Relaxed point defects in Al2BaPt3 (P6/mmm)

Each is one defect in a periodic cell, named by the atoms that it adds and removes. Nearby atoms may have rearranged, and its site needn't be the most stable one. Unless it was free, the lattice is the bulk crystal's, which may come from another functional.

One Pt vacancy (Al18Ba9Pt26), relaxed in r2SCAN:
53
Lattice="-8.711 -5.0293 0 8.711 -5.0293 0 0 0 11.7191" pbc="T T T"
Al 2.904 -8.317 0.019
Ba -8.685 -5.029 0.009
Ba -2.93 -5.029 0.009
Al 2.904 -1.742 0.019
Pt -1.452 -7.544 1.953
Pt 1.486 -7.484 1.953
Pt 4.322 -7.484 1.953
Pt -0.095 -5.029 1.953
Pt 5.902 -5.029 1.953
Pt 1.486 -2.575 1.953
Pt 4.322 -2.575 1.953
Pt -1.452 -2.515 1.953
Al -2.891 -8.38 3.92
Al 2.904 -8.317 3.887
Al -0.013 -6.707 3.92
Ba -8.685 -5.029 3.897
Ba -2.93 -5.029 3.897
Ba 2.904 -5.029 3.917
Al -0.013 -3.351 3.92
Al -2.891 -1.678 3.92
Al 2.904 -1.742 3.887
Pt -5.807 -5.029 5.705
Pt -1.452 -7.544 5.873
Pt 1.453 -7.541 5.881
Pt 4.354 -7.541 5.881
Pt -0.012 -5.029 5.854
Pt 5.819 -5.029 5.854
Pt -1.452 -2.515 5.873
Pt 1.453 -2.518 5.881
Pt 4.354 -2.518 5.881
Al 0.009 -6.701 7.813
Al 5.799 -6.701 7.813
Al -5.807 -6.613 7.813
Ba -2.894 -5.029 7.813
Ba 2.904 -5.029 7.813
Ba 8.702 -5.029 7.813
Al -5.807 -3.445 7.813
Al 0.009 -3.358 7.813
Al 5.799 -3.358 7.813
Pt 1.453 -7.541 9.744
Pt 4.354 -7.541 9.744
Pt 1.453 -2.518 9.744
Pt 4.354 -2.518 9.744
Pt -1.452 -7.544 9.753
Pt -0.012 -5.029 9.771
Pt 5.819 -5.029 9.771
Pt -1.452 -2.515 9.753
Pt -5.807 -5.029 9.92
Al -2.891 -8.38 11.706
Al -0.013 -6.707 11.706
Ba 2.904 -5.029 11.708
Al -0.013 -3.351 11.706
Al -2.891 -1.678 11.706
